Relaxed point defects in ZnBe2Te3 (Imm2)

Each is one defect in a periodic cell, named by the atoms that it adds and removes. Nearby atoms may have rearranged, and its site needn't be the most stable one. Unless it was free, the lattice is the bulk crystal's, which may come from another functional.

Te in place of one Zn atom (Be32Te49Zn15, charge +2), relaxed in r2SCAN:
96
Lattice="8.1988 0 -11.6456 8.1988 0 11.6456 8.1988 -12.3082 0" pbc="T T T"
Te 8.201 -0.001 -11.571
Te 14.346 -8.281 -10.196
Te 10.259 -4.023 -10.195
Zn 10.246 -6.182 -8.677
Zn 14.361 -6.125 -8.673
Be 14.354 -10.128 -8.613
Be 10.254 -2.173 -8.613
Te 12.288 -10.144 -7.278
Te 16.406 -10.143 -7.269
Te 8.204 -2.163 -7.267
Te 12.319 -2.159 -7.275
Te 12.304 -6.154 -7.072
Zn 12.32 -12.303 -5.761
Zn 16.406 -12.305 -5.754
Be 12.322 -8.21 -5.769
Be 16.402 -8.212 -5.752
Be 8.205 -4.095 -5.754
Be 12.282 -4.097 -5.77
Zn 12.291 0 -5.759
Te 10.263 -8.279 -4.405
Te 14.353 -8.308 -4.383
Te 18.45 -8.308 -4.383
Te 6.158 -4.001 -4.382
Te 10.253 -4.001 -4.382
Te 14.338 -4.032 -4.405
Te 6.158 0 -4.144
Te 10.25 0.001 -4.145
Be 10.321 -10.207 -2.916
Be 14.366 -10.226 -2.866
Be 18.44 -10.226 -2.866
Zn 14.342 -6.174 -2.858
Zn 18.459 -6.17 -2.863
Zn 6.149 -6.137 -2.861
Zn 10.262 -6.135 -2.858
Be 6.166 -2.083 -2.866
Be 10.24 -2.082 -2.868
Be 14.29 -2.102 -2.918
Te 8.206 -9.846 -1.653
Te 16.408 -2.463 -1.653
Te 16.404 -10.16 -1.474
Te 12.311 -10.135 -1.479
Te 20.496 -10.134 -1.479
Te 4.112 -2.174 -1.476
Te 12.297 -2.176 -1.483
Te 8.203 -2.15 -1.475
Te 12.301 -6.155 -1.232
Te 16.404 -6.203 -1.247
Te 8.206 -6.106 -1.245
Zn 4.203 0 -0.03
Zn 8.202 -0.002 0.025
Zn 12.206 -0.002 -0.031
Be 16.401 -8.265 0.062
Be 12.308 -8.225 0.065
Be 20.493 -8.222 0.063
Be 8.202 -8.125 0.103
Be 16.404 -4.184 0.102
Be 4.113 -4.086 0.066
Be 12.296 -4.084 0.063
Be 8.204 -4.044 0.063
Te 10.255 -8.286 1.45
Te 14.354 -8.32 1.439
Te 18.449 -8.318 1.439
Te 6.158 -3.991 1.441
Te 10.253 -3.991 1.441
Te 14.349 -4.026 1.45
Te 6.168 0 1.682
Te 10.238 -0.001 1.679
Te 2.278 0 1.846
Te 14.122 0 1.858
Be 14.36 -10.22 2.97
Be 18.445 -10.22 2.968
Be 10.255 -10.135 3.032
Zn 14.357 -6.184 2.964
Zn 10.256 -6.127 2.969
Be 14.353 -2.18 3.034
Be 6.161 -2.088 2.969
Be 10.246 -2.088 2.969
Te 12.32 -10.15 4.371
Te 16.403 -10.15 4.355
Te 8.203 -2.158 4.355
Te 12.287 -2.16 4.37
Te 8.207 -6.151 4.582
Te 12.308 -6.153 4.577
Te 16.401 -6.156 4.581
Be 12.282 -8.213 5.876
Be 16.4 -8.228 5.868
Be 8.203 -4.08 5.869
Be 12.325 -4.095 5.877
Zn 8.203 0.001 5.854
Te 14.338 -8.276 7.24
Te 10.266 -4.027 7.239
Te 18.452 -12.306 7.49
Te 6.157 0.001 7.491
Be 14.288 -10.206 8.729
Be 10.322 -2.099 8.728
Te 12.302 -6.154 10.409

One interstitial Zn atom (Be32Te48Zn17, charge +2), relaxed in r2SCAN:
97
Lattice="8.1988 0 -11.6456 8.1988 0 11.6456 8.1988 -12.3082 0" pbc="T T T"
Te 14.346 -8.317 -10.209
Te 10.229 -4.039 -10.192
Be 14.348 -10.232 -8.678
Zn 10.243 -6.237 -8.628
Zn 14.339 -6.234 -8.627
Be 10.167 -2.092 -8.621
Te 12.299 -10.164 -7.295
Te 16.402 -10.154 -7.298
Te 8.168 -2.156 -7.269
Te 12.299 -2.143 -7.244
Te 12.294 -6.18 -7.04
Zn 16.408 -12.288 -5.769
Be 12.296 -8.266 -5.751
Be 16.405 -8.235 -5.767
Be 8.201 -4.087 -5.756
Zn 4.102 -0.01 -5.787
Zn 20.498 -12.226 -5.731
Be 12.297 -4.139 -5.737
Te 10.239 -8.316 -4.387
Te 14.354 -8.315 -4.388
Te 18.447 -8.309 -4.382
Te 6.149 -4.004 -4.379
Te 10.252 -4.015 -4.383
Te 14.344 -4.015 -4.384
Te 6.153 -0.001 -4.158
Te 18.446 -12.306 -4.145
Be 10.226 -10.23 -2.871
Be 14.373 -10.231 -2.874
Be 18.454 -10.222 -2.854
Zn 6.166 -6.16 -2.871
Zn 10.253 -6.172 -2.865
Zn 14.339 -6.173 -2.864
Zn 18.428 -6.16 -2.87
Be 6.198 -2.077 -2.883
Be 10.273 -2.088 -2.874
Be 14.323 -2.088 -2.876
Te 20.497 -10.158 -1.469
Te 8.197 -10.147 -1.472
Te 12.3 -10.103 -1.508
Te 16.401 -10.147 -1.473
Te 4.098 -2.163 -1.486
Te 8.218 -2.167 -1.495
Te 12.298 -2.159 -1.477
Te 16.375 -2.167 -1.492
Te 8.202 -6.157 -1.238
Te 12.296 -6.153 -1.24
Te 16.392 -6.158 -1.238
Zn 12.298 -12.201 -0.042
Be 4.099 -4.149 0.007
Be 8.25 -4.07 0.016
Be 12.298 -4.075 0.045
Be 16.343 -4.072 0.016
Zn 8.272 -0.013 -0.014
Zn 12.298 -0.006 0.037
Zn 16.325 -0.013 -0.013
Be 8.2 -8.233 0.062
Be 12.297 -8.213 0.068
Be 16.394 -8.234 0.061
Be 20.496 -8.248 0.06
Te 10.25 -8.311 1.439
Te 14.344 -8.313 1.44
Te 18.446 -8.318 1.435
Te 10.252 -4.006 1.439
Te 14.344 -4.009 1.441
Te 6.167 -4.036 1.456
Zn 4.097 -2.008 1.542
Te 2.013 -0.005 1.658
Te 6.187 -0.004 1.657
Te 10.251 -0.004 1.673
Te 14.345 -0.005 1.673
Be 10.261 -10.191 2.993
Be 14.337 -10.192 2.994
Be 18.449 -10.231 2.968
Zn 10.254 -6.16 2.957
Zn 14.335 -6.164 2.962
Be 6.232 -2.09 3.026
Be 10.261 -2.087 2.956
Be 14.334 -2.087 2.957
Te 16.397 -10.155 4.348
Te 12.297 -2.161 4.347
Te 12.299 -10.133 4.353
Te 8.231 -2.156 4.377
Te 8.208 -6.154 4.585
Te 16.381 -6.156 4.589
Te 12.295 -6.146 4.586
Zn 16.403 -12.289 5.877
Be 12.296 -8.212 5.889
Be 16.386 -8.237 5.881
Be 8.196 -4.087 5.889
Be 12.298 -4.071 5.878
Te 14.343 -8.31 7.265
Te 10.249 -4.004 7.267
Te 14.355 -12.306 7.497
Te 10.253 -0.001 7.493
Be 14.342 -10.223 8.792
Be 10.197 -2.078 8.764
Te 12.297 -6.182 10.384

Te in place of one Be atom (Be31Te49Zn16, charge +2), relaxed in r2SCAN:
96
Lattice="8.1988 0 -11.6456 8.1988 0 11.6456 8.1988 -12.3082 0" pbc="T T T"
Zn 8.206 -0.142 -11.515
Te 10.249 -3.996 -10.204
Te 13.967 -8.292 -9.929
Zn 10.233 -6.137 -8.688
Be 10.249 -2.093 -8.667
Be 14.323 -10.317 -8.585
Zn 14.317 -6.012 -8.582
Te 16.4 -10.158 -7.276
Te 8.2 -2.156 -7.294
Te 12.299 -2.155 -7.297
Te 12.269 -10.172 -7.246
Te 12.251 -6.134 -7.022
Be 8.198 -4.067 -5.773
Be 12.304 -4.045 -5.756
Zn 4.119 -0.038 -5.775
Zn 8.193 -0.021 -5.768
Zn 12.276 -0.035 -5.767
Be 12.309 -8.229 -5.749
Be 16.398 -8.238 -5.75
Te 10.246 -8.314 -4.38
Te 14.351 -8.304 -4.375
Te 18.443 -8.304 -4.373
Te 14.348 -3.99 -4.375
Te 6.14 -3.945 -4.403
Te 10.255 -3.947 -4.401
Te 14.352 -12.306 -4.152
Te 18.438 -12.306 -4.153
Zn 10.375 -6.126 -2.955
Be 10.348 -10.263 -2.927
Be 14.361 -10.228 -2.868
Be 18.437 -10.229 -2.866
Zn 14.356 -6.143 -2.87
Zn 18.44 -6.145 -2.873
Be 6.14 -2.057 -2.843
Be 10.256 -2.057 -2.843
Be 14.34 -2.091 -2.84
Te 8.205 -10.499 -1.7
Te 12.319 -10.162 -1.469
Te 20.481 -10.168 -1.469
Te 16.398 -10.137 -1.483
Te 8.195 -5.771 -1.508
Te 4.099 -2.155 -1.46
Te 12.296 -2.158 -1.461
Te 16.399 -2.205 -1.474
Te 8.199 -2.083 -1.469
Te 12.306 -6.151 -1.226
Te 16.399 -6.16 -1.249
Be 12.427 -8.237 0.019
Be 16.397 -8.23 0.031
Be 20.369 -8.241 0.017
Zn 16.399 -12.248 0.071
Te 8.196 -8.196 0.073
Be 4.09 -4.066 0.061
Be 12.309 -4.066 0.064
Be 16.399 -4.106 0.064
Be 8.2 -3.935 0.112
Zn 4.119 -0.007 0.051
Zn 12.283 -0.015 0.054
Te 6.144 -3.964 1.444
Te 10.256 -3.968 1.446
Te 14.353 -3.997 1.442
Te 14.403 -8.306 1.46
Te 18.394 -8.312 1.456
Te 14.35 -12.298 1.68
Te 18.45 -12.299 1.68
Te 10.628 -8.29 1.716
Te 2.076 -0.009 1.684
Te 14.329 -0.013 1.683
Be 14.363 -10.235 2.98
Be 18.436 -10.237 2.979
Zn 14.368 -6.133 2.964
Be 6.153 -2.055 2.985
Be 10.243 -2.056 2.983
Be 14.35 -2.095 2.978
Be 10.277 -10.315 3.062
Zn 10.282 -6.013 3.072
Te 12.297 -2.159 4.345
Te 12.332 -10.171 4.4
Te 16.401 -10.153 4.369
Te 8.199 -2.16 4.358
Te 8.199 -6.149 4.606
Te 12.35 -6.138 4.626
Te 16.401 -6.149 4.596
Be 12.287 -8.232 5.898
Be 16.397 -8.228 5.873
Be 8.199 -4.059 5.899
Be 12.292 -4.047 5.887
Zn 8.198 -0.009 5.858
Te 14.351 -8.315 7.267
Te 10.251 -3.99 7.269
Te 6.137 -0.038 7.468
Te 10.259 -0.036 7.468
Be 14.255 -10.265 8.72
Zn 14.213 -6.124 8.684
Be 10.256 -2.09 8.804
Te 12.291 -6.153 10.418
